Relaxed structures: Co(0001) on KCl(110) (rock salt structure)

The metal film is strained to fit the substrate, and the learned potential PET-MAD placed it. DFT then relaxed the substrate's upper half and the film's two nearest planes, with the rest of the film rigid.

The substrate's slab alone (8 Cl and 8 K atoms), relaxed in r2SCAN+rVV10:
16
Lattice="4.4089 0 0 0 12.4703 0 0 0 26.0404" pbc="T T F"
K 2.203 3.114 5.544
Cl 2.207 6.231 5.5
K 2.203 9.35 5.544
Cl 2.207 12.466 5.5
K 0 0 7.645
Cl 0 3.118 7.645
K 0 6.235 7.645
Cl 0 9.353 7.645
Cl 2.205 0 9.85
K 2.205 3.118 9.85
Cl 2.205 6.235 9.85
K 2.205 9.353 9.85
K 0.001 0 11.95
K 0.001 6.235 11.95
Cl 4.407 3.113 11.988
Cl 4.407 9.348 11.988

The strained film alone (40 Co atoms), relaxed in r2SCAN+rVV10:
40
Lattice="4.4089 0 0 0 12.4703 0 0 0 26.0404" pbc="T T F"
Co 2.129 0.036 14.339
Co 4.334 1.283 14.339
Co 2.129 2.53 14.339
Co 4.334 3.777 14.339
Co 2.129 5.024 14.339
Co 4.334 6.271 14.339
Co 2.129 7.518 14.339
Co 4.334 8.765 14.339
Co 2.129 10.012 14.339
Co 4.334 11.259 14.339
Co 0.681 0.035 16.24
Co 2.886 1.282 16.24
Co 0.681 2.529 16.24
Co 2.886 3.776 16.24
Co 0.681 5.023 16.24
Co 2.886 6.27 16.24
Co 0.681 7.517 16.24
Co 2.886 8.764 16.24
Co 0.681 10.011 16.24
Co 2.886 11.258 16.24
Co 2.127 0.034 18.255
Co 4.332 1.281 18.255
Co 2.127 2.528 18.255
Co 4.332 3.775 18.255
Co 2.127 5.022 18.255
Co 4.332 6.269 18.255
Co 2.127 7.516 18.255
Co 4.332 8.763 18.255
Co 2.127 10.01 18.255
Co 4.332 11.257 18.255
Co 0.658 0.034 20.259
Co 2.862 1.281 20.259
Co 0.658 2.528 20.259
Co 2.862 3.775 20.259
Co 0.658 5.022 20.259
Co 2.862 6.269 20.259
Co 0.658 7.516 20.259
Co 2.862 8.763 20.259
Co 0.658 10.01 20.259
Co 2.862 11.258 20.259
